Relaxed structures: amorphous Si38Al37Y25 oxynitride with 50% N

A learned potential made each cell by melting and quenching, and DFT then relaxed it at 0 K.

A cell of the glass, with its volume free (Al16N29O29Si16Y11), relaxed in r2SCAN+rVV10:
101
Lattice="10.6663 0 0 0 10.6663 0 0 0 10.6663" pbc="T T T"
Si 2.448 3.956 0.137
Al 2.331 6.817 0.118
Si 10.212 2.882 0.346
Al 4.741 5.791 0.302
O 7.379 1.606 0.63
Y 9.461 5.959 0.808
O 9.865 9.81 0.787
Y 3.019 0.141 0.889
N 0.976 3.618 0.941
O 6.407 6.014 0.884
O 0.77 7.251 0.914
N 3.866 4.293 1.123
Al 6.551 7.825 1.107
Y 6.262 3.388 1.3
N 3.654 6.82 1.48
O 10.047 1.95 1.785
O 8.203 7.834 1.828
N 5.325 8.958 1.924
Al 8.384 1.333 2.058
Si 9.089 9.287 2.079
O 2.457 9.025 2.243
Al 1.085 2.493 2.376
N 2.682 1.643 2.548
Si 3.927 8.213 2.486
Al 3.285 5.333 2.586
Al 1.094 7.863 2.557
N 7.964 10.362 2.682
O 7.578 2.565 3.028
O 9.672 5.623 3.027
N 10.252 8.671 3.221
Al 6.241 9.929 3.224
O 5.129 3.094 3.373
N 1.627 6.255 3.4
Si 3.929 1.917 3.665
O 0.774 3.606 3.735
Si 0.358 5.201 3.815
O 6.268 6.512 3.783
N 5.148 0.642 3.851
Y 8.376 7.257 4.184
N 3.948 7.964 4.196
Al 6.551 1.827 4.258
O 3.74 5.185 4.289
O 0.275 0.453 4.436
Si 10.6 9.566 4.649
Al 2.828 6.634 4.816
Si 5.502 7.58 4.824
N 6.514 8.918 4.793
Y 5.772 4.687 5.067
O 1.277 8.742 5.231
N 3.307 2.101 5.283
O 0.031 5.36 5.445
O 7.612 0.679 5.464
Y 0.803 2.194 5.489
O 9.346 3.082 5.689
N 8.019 5.598 5.657
N 9.315 9.2 5.706
O 6.52 2.801 5.753
Y 4.449 0.064 5.996
Si 9.31 4.685 6.098
Al 7.425 9.675 6.182
Al 7.998 2.11 6.387
N 5.492 6.805 6.371
N 2.596 6.836 6.649
Si 3.317 3.001 6.755
Si 1.784 8.368 6.774
O 1.804 3.639 6.905
N 4.435 4.235 7.149
Al 7.201 6.367 7.149
Si 9.564 8.703 7.29
N 2.775 9.691 7.293
Al 4.135 6.099 7.386
O 0.581 0.935 7.531
N 7.98 8.008 7.518
O 6.065 10.171 7.461
O 9.716 4.649 7.709
N 0.396 8.005 7.716
N 3.399 1.597 7.838
Y 1.053 5.538 7.85
Si 2.12 0.394 8.121
N 8.495 1.994 8.142
N 7.096 4.837 8.209
Si 9.837 0.981 8.55
Si 5.517 4.406 8.57
N 9.27 9.993 8.613
Al 8.49 3.846 8.812
Y 4.616 8.888 8.993
N 4.783 5.991 9.138
Al 8.132 8.471 9.273
Si 4.153 1.878 9.395
Y 6.832 0.749 9.453
N 5.492 2.937 9.497
O 1.74 0.036 9.656
N 2.027 5.296 9.811
O 10.411 1.708 9.888
O 9.297 7.395 9.933
O 2.721 8.282 9.919
Y 0.418 8.874 9.949
N 4.622 0.34 9.981
O 2.848 2.451 10.21
O 6.668 8.738 10.168
N 8.973 3.95 10.588

A cell of the glass, with its volume free (Al16N29O29Si16Y11), relaxed in r2SCAN+rVV10:
101
Lattice="10.6895 0 0 0 10.6895 0 0 0 10.6895" pbc="T T T"
O 7.799 9.045 0.211
O 6.652 3.279 0.35
O 9.083 4.3 0.541
Si 8.586 10.427 0.56
N 0.291 1.506 0.786
Si 1.12 2.993 0.992
O 7.508 0.745 1.249
Y 6.237 7.515 1.235
Si 4.022 2.667 1.437
O 6.934 5.453 1.438
O 2.315 7.597 1.445
N 10.164 6.545 1.512
O 5.258 9.461 1.658
N 9.744 9.893 1.712
O 2.448 2.465 1.826
Si 6.254 4.019 1.768
N 4.556 4.164 1.942
Si 9.68 4.884 1.935
O 0.469 4.035 2.003
O 1.859 10.342 1.961
Si 0.364 0.293 2.1
Al 6.076 0.207 2.171
O 4.872 1.503 2.171
Al 1.084 6.808 2.423
Al 9.479 8.144 2.448
O 4.764 6.92 2.722
Al 3.834 5.468 2.944
O 7.784 7.746 2.911
Y 3.599 8.908 2.954
Y 8.48 1.798 3.125
O 6.755 3.202 3.07
N 2.023 5.596 3.432
N 0.011 1.178 3.544
N 9.288 4.364 3.514
O 0.289 8.047 3.555
N 6.896 0.287 3.808
O 3.948 0.049 4.133
Y 0.73 3.563 4.295
Al 6.865 7.211 4.382
Y 5.608 1.887 4.62
O 5.483 8.47 4.739
O 2.703 2.34 4.85
O 3.97 5.232 4.859
Al 8.205 4.383 4.977
Si 2.442 6.045 5.035
Al 1.068 8.488 5.12
Al 6.893 9.698 5.118
Si 0.075 0.571 5.163
Si 2.891 0.641 5.174
N 6.695 5.477 5.152
N 2.764 7.714 5.164
O 7.847 2.634 5.356
N 1.511 10.305 5.409
N 7.751 8.106 5.717
N 9.407 10.439 5.807
Si 5.231 5.112 5.998
N 0.187 2.009 6.075
Al 4.377 7.981 6.109
N 1.437 5.334 6.193
O 6.403 0.185 6.466
N 3.855 1.066 6.533
Al 3.426 2.817 6.487
N 9.274 5.01 6.492
N 0.059 7.799 6.567
Al 9.171 8.807 6.572
N 5.049 3.587 6.725
Si 0.004 6.07 6.829
Y 8.585 1.41 6.959
N 5.016 6.459 7.044
Si 4.938 0.043 7.261
Y 7.434 6.479 7.293
N 4.196 9.225 7.413
Si 0.841 2.058 7.646
O 2.181 3.045 7.684
Si 9.46 4.249 8.117
Y 1.653 9.233 8.081
O 8.402 8.738 8.204
N 10.104 2.698 8.432
N 10.522 5.542 8.57
N 1.098 0.698 8.698
O 7.924 4.071 8.666
Y 2.018 5.035 8.788
O 5.291 0.397 8.851
Al 4.908 6.51 8.949
Y 5.652 2.975 9.143
Al 4.723 9.325 9.229
O 5.867 5.145 9.46
N 5.954 7.994 9.468
Si 7.654 8.16 9.518
Al 10.363 1.399 9.744
N 0.831 7.853 9.745
O 8.956 0.4 9.809
N 3.312 6.539 9.75
N 8.283 6.639 9.837
N 3.104 9.309 10.043
Al 10.149 6.69 10.131
O 1.519 3.645 10.305
Al 7.577 4.92 10.368
O 4.046 2.326 10.516
Si 2.378 7.784 10.462
Y 2.516 0.608 10.655

A cell of the glass, with its volume free (Al15N29O28Si17Y10), relaxed in r2SCAN+rVV10:
99
Lattice="10.6287 0 0 0 10.6287 0 0 0 10.6287" pbc="T T T"
Si 1.894 9.611 0.11
Si 4.057 3.92 0.176
Al 0.63 6.909 0.319
N 3.623 9.728 0.294
Al 3.258 1.089 0.43
O 9.453 6.93 0.591
N 4.574 2.419 0.744
O 7.274 5.498 0.829
Si 7.64 3.855 0.931
N 10.202 1.467 1.01
O 9.296 4.016 1
O 9.012 9.699 1.142
O 3.67 5.121 1.223
Y 5.317 6.944 1.263
N 1.23 3.592 1.389
O 6.282 10.121 1.416
O 1.134 9.497 1.601
Si 10.301 2.963 1.827
Si 8.298 6.496 1.762
O 1.465 6.778 1.856
Si 7.612 9.401 1.935
Al 2.056 5.113 2.019
N 7.287 7.78 2.005
Al 10.39 10.593 1.993
O 3.063 0.612 2.144
Al 4.618 10.203 2.095
N 7.051 3.274 2.353
Al 5.416 2.429 2.48
O 4.406 8.554 2.88
N 8.692 5.578 3.13
N 9.614 2.975 3.401
N 5.305 0.806 3.468
Si 8.203 3.934 3.528
Y 1.67 8.225 3.504
O 7.993 10.068 3.509
O 2.425 5.284 3.712
N 4.457 3.328 3.833
N 10.626 0.319 3.865
N 5.065 6.174 3.86
N 10.135 8.271 3.907
Y 2.901 1.65 3.986
Si 4.03 4.918 4.233
Si 4.901 7.761 4.33
Al 9.476 6.639 4.384
Si 9.538 9.757 4.384
Al 6.357 10.274 4.394
O 1.364 2.995 4.616
Al 10.502 2.032 4.695
O 6.367 8.484 4.783
O 7.478 3.756 4.994
O 0.275 5.841 5.314
Al 1.617 4.602 5.355
N 3.682 8.335 5.419
Y 5.834 2.317 5.49
O 3.403 4.833 5.769
N 8.449 6.797 5.898
O 8.823 9.916 5.908
O 2.955 0.708 5.959
N 5.784 0.089 6.062
Al 7.676 8.39 6.178
Al 4.099 10.041 6.25
N 10.342 1.833 6.573
Y 7.018 5.194 6.715
Al 9.885 6.068 6.796
O 1.375 3.998 7.09
Si 3.764 7.702 7.109
O 5.455 3.534 7.215
O 0.992 9.084 7.153
Al 9.092 0.709 7.311
N 5.227 6.759 7.324
N 9.321 4.449 7.438
Si 10.569 3.289 7.53
Y 1.543 0.378 7.632
O 7.495 1.335 7.604
N 2.432 6.831 7.696
Al 6.439 10.504 7.757
Y 3.536 4.881 7.932
N 7.264 8.824 7.927
N 3.812 9.253 7.929
O 10.241 7.164 8.156
Si 1.172 7.829 8.188
Si 6.28 7.453 8.532
O 7.456 6.306 8.73
N 9.858 0.175 8.918
Y 5.972 2.416 9.095
N 5.414 0.31 9.199
N 0.201 2.829 9.252
Si 4.614 9.466 9.503
Y 9.153 5.113 9.564
Y 9.086 8.807 9.553
O 5.038 4.555 9.706
O 2.763 3.544 9.787
N 5.45 7.992 9.901
N 1.08 8.374 9.87
Si 0.01 1.259 9.999
N 0.787 5.436 9.967
N 1.692 0.603 10.061
O 7.601 3.319 10.059
Si 1.187 3.882 10.264

A cell of the glass, with its volume free (Al16N29O29Si16Y11), relaxed in r2SCAN+rVV10:
101
Lattice="10.6508 0 0 0 10.6508 0 0 0 10.6508" pbc="T T T"
O 3.547 2.009 0.038
N 6.88 3.816 0.376
Al 8.723 3.853 0.491
N 2.69 5.027 0.578
Si 3.89 9.644 0.643
Si 9.088 10.25 0.561
O 9.758 5.278 0.699
O 1.1 2.786 0.814
Y 5.653 1.54 0.893
Al 6.793 9.243 0.911
N 5.231 6.158 1.137
O 7.639 0.254 1.163
Al 2.904 3.213 1.253
O 0.918 7.472 1.274
O 3.186 8.312 1.331
Si 5.994 4.65 1.629
O 9.086 2.856 1.882
Al 10.381 6.249 2.018
N 9.821 9.815 1.983
O 4.238 10.518 1.977
N 4.882 3.397 2.094
Al 0.121 3.139 2.18
Y 2.951 6.302 2.409
Si 5.972 6.99 2.541
N 7.079 8.354 2.454
Al 0.658 8.821 2.615
O 0.509 4.757 2.833
O 1.758 10.434 2.866
N 6.786 5.463 2.955
N 2.703 2.467 3.071
Al 8.748 8.755 3.156
Al 3.43 9.368 3.271
Y 8.688 1.134 3.356
O 0.171 1.902 3.436
N 9.989 7.439 3.371
N 4.693 7.741 3.452
Si 1.678 1.245 3.623
Si 4.061 3.346 3.603
O 6.475 0.931 3.734
O 1.981 8.251 3.809
O 3.731 4.889 4.005
Al 0.321 4.622 4.611
Al 7.354 4.863 4.601
Y 6.137 9.436 4.639
N 8.79 9.928 4.677
O 4.018 10.189 4.723
O 7.442 3.051 4.784
O 4.865 2.754 4.936
N 9.192 5.024 5.036
Al 9.452 6.803 5.049
Si 6.3 1.9 5.06
N 1.402 5.977 5.21
O 1.575 0.944 5.257
Y 4.049 6.695 5.357
Al 1.368 7.777 5.457
N 7.902 7.695 5.675
N 6.168 5.645 5.928
N 1.117 3.493 5.97
Si 8.935 9.026 6.131
O 5.381 8.164 6.284
Si 0.771 1.885 6.429
N 10.388 7.956 6.352
N 6.521 1.093 6.513
O 9.77 1.907 6.547
Si 1.554 5.02 6.656
Si 6.62 7.139 6.66
N 2.664 8.213 6.69
Y 3.136 10.496 6.672
Y 9.083 4.035 7.117
Y 4.967 4.102 7.074
N 3.029 5.521 7.371
O 1.24 0.897 7.665
N 4.109 1.985 7.704
N 0.17 5.393 7.663
N 8.606 9.542 7.713
Si 5.518 1.074 7.92
Si 10.588 7.066 7.922
O 6.969 3.977 7.968
Si 2.731 7.142 8.027
O 4.922 10.154 8.036
Y 8.565 1.002 8.175
N 6.679 7.583 8.388
O 9.243 7.136 8.822
Si 8.139 8.322 8.782
Al 5.199 8.6 8.906
O 1.796 3.13 8.963
N 1.251 7.36 8.974
Al 3.526 2.922 9.146
N 6.497 1.606 9.283
O 4.603 4.324 9.304
Si 7.167 3.221 9.405
N 8.939 3.168 9.417
N 3.789 7.407 9.362
Y 1.318 1.165 9.882
Y 0.834 4.793 9.875
O 9.877 0.373 10.062
Al 4.179 5.759 10.286
O 2.516 9.9 10.337
O 8.195 8.988 10.374
Al 2.081 8.034 10.472
N 5.367 9.497 10.542

A cell of the glass, with its volume free (Al16N28O29Si16Y10), relaxed in r2SCAN+rVV10:
99
Lattice="10.6831 0 0 0 10.6831 0 0 0 10.6831" pbc="T T T"
Si 8.75 2.851 0.432
O 1.551 5.098 0.588
Al 2.946 8.056 0.573
O 3.633 1.396 0.838
N 3.945 4.114 0.923
Y 6.088 4.738 1.046
N 2.366 9.703 1.047
Al 1.946 0.882 1.095
N 10.118 3.62 1.087
N 6.372 7.21 1.109
O 10.668 8.24 1.141
Si 6.966 0.99 1.401
N 8.468 1.76 1.726
Si 4.205 2.65 1.729
Y 8.354 8.505 1.689
N 0.102 0.25 1.787
N 5.876 2.231 1.802
Al 2.707 5.05 1.879
Si 0.917 9.422 1.881
N 3.316 6.873 2.046
Al 10.559 2.15 2.191
O 1.665 2.245 2.327
Al 5.134 7.013 2.537
N 6.928 10.347 2.55
N 5.799 5.417 3.25
O 1.591 5.171 3.324
N 8.714 6.908 3.273
O 1.417 8.635 3.291
N 4.023 2.75 3.45
Al 5.483 1.682 3.548
Al 2.086 6.92 3.468
O 10.141 2.751 3.795
O 9.424 9.382 3.846
Y 9.977 4.897 3.908
Si 6.201 9.728 3.929
Y 8.577 0.919 4.032
Al 7.154 6.336 3.987
O 4.795 0.046 4.138
N 5.784 8.06 4.061
Y 2.123 2.816 4.447
Si 9.423 7.903 4.457
O 6.757 2.196 4.597
O 0.206 7.161 4.777
Y 5.621 4.045 5.083
Al 1.534 8.672 5.104
N 2.855 7.271 5.17
O 7.129 10.185 5.182
N 7.934 5.23 5.264
N 2.208 10.408 5.354
O 3.327 4.451 5.489
Al 4.593 7.845 5.495
Si 3.824 0.07 5.57
O 10.089 0.979 5.67
O 3.902 1.63 6.075
O 0.262 3.831 6.053
Si 3.253 5.888 6.21
N 8.705 7.844 6.19
O 4.612 9.464 6.322
Al 0.808 0.161 6.452
O 0.454 9.021 6.545
Si 10.21 2.366 6.623
Si 8.396 6.087 6.596
N 4.898 6.387 6.642
Y 6.866 9.173 7.068
O 8.793 2.805 7.174
O 10.101 6.163 7.204
Si 10.109 7.923 7.251
O 2.186 5.706 7.447
N 0.846 1.664 7.468
Al 0.629 4.855 7.491
Al 4.324 2.418 7.644
N 5.511 3.816 7.588
Si 5.772 5.473 7.95
N 7.489 5.879 7.983
O 7.919 10.648 8.177
O 5.174 1.055 8.328
Y 7.243 2.172 8.561
O 2.978 2.831 8.716
O 10.234 8.3 8.774
Si 1.383 2.318 8.943
N 0.669 3.937 9.087
N 6.803 8.563 9.289
Al 8.317 5.384 9.527
N 5.263 6.012 9.524
Y 3.072 5.057 9.604
Si 7.593 10.012 9.676
O 9.148 1.788 9.897
O 1.966 7.253 10.016
Y 4.438 0.012 10.069
N 1.159 1.179 10.137
N 9.851 5.971 10.233
Al 0.218 7.474 10.199
Si 5.783 7.545 10.21
N 7.646 3.877 10.296
O 4.417 8.484 10.374
N 6.623 0.443 10.52
O 8.976 9.834 10.547
Al 10.174 0.503 10.63
Si 0.144 4.625 10.617

A cell of the glass, with its volume free (Al16N29O29Si16Y11), relaxed in r2SCAN+rVV10:
101
Lattice="10.6581 0 0 0 10.6581 0 0 0 10.6581" pbc="T T T"
N 1.439 7.962 0.157
Si 0.832 2.531 0.322
Y 3.963 3.705 0.265
Al 1.137 6.043 0.414
O 5.143 9.233 0.428
O 7.91 2.232 0.664
O 0.51 4.093 0.8
Si 1.115 9.509 0.782
N 6.616 5.301 0.913
Y 8.915 4.597 1.033
O 4.743 1.72 1.183
N 3.919 7.089 1.546
N 2.391 10.297 1.513
Y 8.37 8.983 1.575
O 10.466 9.974 1.656
Si 5.001 8.347 1.8
O 0.689 1.939 1.867
O 1.3 5.999 2.229
Si 7.793 1.998 2.264
Si 6.79 6.131 2.338
N 6.55 7.826 2.386
N 7.518 0.341 2.738
Al 4.852 2.436 2.731
N 3.602 3.808 2.709
Al 0.629 0.511 2.838
O 9.045 2.963 2.768
N 8.384 5.755 2.812
Al 2.645 6.943 2.843
O 6.563 2.885 2.934
Y 1.038 3.93 3.035
O 9.604 7.954 3.094
Si 2.881 9.828 3.054
N 4.504 9.333 3.18
O 1.829 8.532 3.476
O 5.832 5.408 3.594
Al 5.809 10.6 3.596
O 2.178 0.383 3.934
Si 4.269 4.801 3.926
O 4.724 1.264 3.999
Si 9.178 6.644 4.138
Al 0.086 8.833 4.165
N 10.212 10.621 4.317
Y 7.826 4.13 4.441
N 3.449 6.221 4.363
Al 8.266 0.24 4.505
O 10.062 5.13 4.575
Y 5.799 7.659 4.787
N 1.003 2.818 5.053
N 7.768 6.741 5.148
N 6.616 10.021 5.173
N 8.572 1.842 5.33
O 4.407 3.809 5.26
Y 3.12 1.832 5.38
Al 10.386 1.505 5.461
N 10.207 7.713 5.471
Al 0.289 4.339 5.96
Al 2.98 6.256 6.1
O 3.924 10.314 6.3
O 2.425 8.006 6.363
Al 8.664 7.517 6.51
Si 5.629 10.572 6.476
N 1.324 5.624 6.731
N 5.813 1.625 6.769
Al 7.671 2.269 6.789
N 7.353 4.133 6.787
Al 0.733 7.335 6.757
N 5.066 7.924 6.92
Si 3.657 8.839 7.149
O 0.107 1.097 7.245
N 9.924 3.698 7.422
Y 5.237 3.859 7.393
O 3.728 5.398 7.433
O 8.063 8.87 7.478
O 1.846 3.079 7.942
Si 8.58 4.721 7.858
N 8.975 6.382 7.935
Si 0.296 2.53 8.13
Al 6.429 8.39 8.143
Al 2.183 4.853 8.217
N 5.787 10.147 8.231
N 0.221 8.158 8.32
Si 6.129 1.13 8.454
N 7.836 1.396 8.495
Y 9.489 10.287 8.556
N 3.065 8.969 8.739
Si 9.643 7.269 9.249
O 5.057 2.046 9.269
O 6.449 7.009 9.341
Si 1.497 8.722 9.273
O 5.202 4.823 9.434
N 7.976 4.366 9.459
N 10.347 2.188 9.728
Al 8.47 2.546 9.724
N 2.44 5.384 9.936
Si 6.639 5.432 9.925
O 0.898 10.202 9.883
Y 3.994 7.057 9.951
O 8.919 8.568 10.061
Y 3.877 0.319 10.476
O 2.353 2.243 10.527
O 10.069 6.232 10.455
